Hg2MnReO6 (Fm-3m)

This crystal was modelled from HgReO3 (Pm-3m; itself a randomly generated crystal) by replacing 50% of the Re by Mn in an ordered pattern.

The geometry is from PBE (420 eV cutoff) under symmetry constraints. Values from the machine-learned potential SevenNet-0 follow a separate relaxation.

Computing times, on virtual CPUs of a shared Intel Xeon (Granite Rapids) server
Method | k-points | Work | Runs | Total CPU time
PBE | 7×7×7 | 3 cells of 10 atoms, relaxed, some with phonons and elastic constants | 58 | 62 min
r2SCAN | 7×7×7 | 3 cells of 10 atoms, relaxed, some with elastic constants | 24 | 66 min
HSE06 | 4×4×4 | 2 cells of 10 atoms, fixed geometry | 2 | 10 min
SevenNet-0 | n/a | 3 cells of 10 atoms, relaxed, some with phonons and elastic constants | 30 | 0.3 min
This crystal was computed as one of a series. A total includes any relaxation, mostly from another method's geometry, and further runs for band edges, spin states, other properties or references, whose cells and meshes can differ.

A machine-learned potential finds that this structure, once disturbed, distorts and gains at least 102 meV per atom. The formation energy's elemental references include antiferromagnetic fcc Mn. The density of states is a broadened average over interpolated bands, and can be 20% or more from the value at the Fermi level itself. Bulk Hg2MnReO6 was computed with parallel spins. At its relaxed geometry under PBE, the lower of two antiparallel starts ends about 20 meV per magnetic atom lower, so the moment, gap and stability given are not the ground state's.

The crystal is cubic (Fm-3m). Its primitive cell in POSCAR format:
Hg2MnReO6
1.0
3.9552 0 3.9552
0 3.9552 3.9552
-3.9552 -3.9552 0
O Mn Re Hg
6 1 1 2
Direct
0.9912 0.9912 0.4912
0.5088 0.5088 0.0088
0.9912 0.5088 0.0088
0.5088 0.9912 0.4912
0.5088 0.9912 0.0088
0.9912 0.5088 0.4912
0.25 0.25 0.75
0.75 0.75 0.25
0 0 0
0.5 0.5 0.5

Property | Method and value
Formation energy (eV/atom) | PBE gives −0.919
Spin moment per atom (μB) | PBE gives 0.40
Volume per atom (Å³) | PBE gives 12.38, SevenNet-0 gives 13.40
Bulk modulus (GPa) | SevenNet-0 gives 109
Density of states within 0.4 eV of E_F (states/eV per atom) | PBE gives 0.39

It has no band gap in PBE, and the states at the Fermi level are mainly Hg s, O p and Mn d.

At 0 K, PBE finds it unstable against strain.